Relaxed structures: Fm-3m TiN(100) on R-3m TlBiS2(10-14)

4 cells of TiN(100) on 1 of TlBiS2(10-14), with [001] along [1-210]; the film is strained by +3.3% and −3.1% in the plane and +0.3% along its normal. The learned potential PET-MAD placed the film on the substrate, for up to three pairs of terminations. DFT then relaxed up to 6 Å on each side of the interface, with the rest of the substrate held and the rest of the film rigid, and the same atoms of each slab alone.

The interface (8 Bi, 24 N, 16 S, 24 Ti and 8 Tl atoms), relaxed in r2SCAN+rVV10:
80
Lattice="4.1005 0 0 0 8.7439 0 0 0 48" pbc="T T F"
Tl 2.053 3.996 6.792
S 4.098 6.498 7.003
Bi 2.046 8.302 7.113
S 4.097 1.662 7.176
S 2.055 8.417 9.707
Bi 0.005 1.71 9.849
S 2.057 3.604 10.028
Tl 0.007 6.008 9.975
S 0 1.541 12.818
Bi 2.05 3.501 12.963
Tl 2.05 7.873 12.963
S 0 5.462 13.108
S 2.05 3.464 15.803
Tl 0 1.052 15.949
Bi 0 5.424 15.949
S 2.05 7.385 16.094
S 0 5.387 18.789
Tl 2.05 2.975 18.934
Bi 2.05 7.347 18.934
S 0 0.564 19.079
S 2.05 7.31 21.774
Bi 0 0.526 21.92
Tl 0 4.898 21.92
S 2.05 2.487 22.065
S 0 0.519 24.821
Bi 2.052 2.563 24.832
S 0 4.401 24.764
Tl 2.051 6.851 24.927
Tl 0.003 0.398 27.71
S 2.055 2.635 27.92
Bi 0.005 4.694 27.89
S 2.055 6.597 28.081
Ti 2.055 2.35 30.647
Ti 2.055 6.64 30.574
N 2.055 0.131 30.66
N 0.005 2.308 30.668
N 2.055 4.499 30.711
N 0.005 6.715 30.706
Ti 0.005 0.164 30.76
Ti 0.005 4.441 30.775
N 2.055 2.314 32.743
N 2.055 6.685 32.737
Ti 2.055 0.048 32.777
N 0.005 0.129 32.766
Ti 0.005 2.31 32.8
N 0.005 4.497 32.791
Ti 2.055 4.58 32.814
Ti 0.005 6.678 32.781
N 2.055 0.128 34.916
Ti 0.005 0.176 34.871
N 0.005 2.315 34.927
Ti 2.055 2.313 34.866
Ti 0.005 4.459 34.884
N 2.055 4.5 34.935
N 0.005 6.688 34.921
Ti 2.055 6.688 34.886
N 0.005 0.127 37.005
Ti 2.055 0.127 37.035
Ti 0.004 2.313 37.035
N 2.056 2.313 37.005
N 0.005 4.499 37.005
Ti 2.055 4.499 37.035
Ti 0.004 6.685 37.035
N 2.056 6.685 37.005
Ti 0.003 0.126 39.117
N 2.055 0.126 39.138
N 0.004 2.312 39.138
Ti 2.053 2.312 39.117
Ti 0.003 4.498 39.117
N 2.055 4.498 39.138
N 0.004 6.684 39.138
Ti 2.053 6.684 39.117
Ti 2.055 0.125 41.119
Ti 0.005 2.311 41.119
Ti 2.055 4.497 41.119
Ti 0.005 6.683 41.119
N 0.006 0.129 41.306
N 2.056 2.315 41.306
N 0.006 4.501 41.306
N 2.056 6.687 41.306

The strained slab of Fm-3m TiN(100) alone (24 N and 24 Ti atoms), relaxed in r2SCAN+rVV10:
48
Lattice="4.1005 0 0 0 8.7439 0 0 0 24" pbc="T T F"
N 2.058 0.049 6.666
N 0.008 2.235 6.666
N 2.058 4.42 6.666
N 0.008 6.607 6.666
Ti 0.007 0.048 6.833
Ti 2.058 2.236 6.833
Ti 0.007 4.42 6.834
Ti 2.058 6.605 6.833
N 0.008 0.049 8.816
N 2.058 2.235 8.816
N 0.007 4.421 8.816
N 2.058 6.607 8.816
Ti 2.058 0.049 8.86
Ti 0.008 2.234 8.86
Ti 2.058 4.421 8.86
Ti 0.008 6.608 8.86
Ti 0.008 0.049 10.912
Ti 2.058 2.235 10.912
Ti 0.007 4.42 10.912
Ti 2.058 6.607 10.912
N 2.058 0.049 10.969
N 0.008 2.235 10.969
N 2.058 4.421 10.969
N 0.008 6.607 10.969
N 0.008 0.05 13.044
N 2.058 2.236 13.044
N 0.008 4.421 13.044
N 2.058 6.607 13.044
Ti 2.057 0.05 13.074
Ti 0.007 2.236 13.074
Ti 2.057 4.422 13.074
Ti 0.007 6.608 13.074
Ti 0.006 0.049 15.156
N 2.057 0.049 15.177
N 0.007 2.235 15.177
Ti 2.056 2.235 15.156
Ti 0.006 4.421 15.156
N 2.057 4.421 15.177
N 0.007 6.607 15.177
Ti 2.056 6.607 15.156
Ti 2.058 0.047 17.158
Ti 0.008 2.233 17.158
Ti 2.058 4.419 17.158
Ti 0.008 6.605 17.158
N 0.009 0.052 17.345
N 2.059 2.238 17.345
N 0.009 4.424 17.345
N 2.059 6.61 17.345
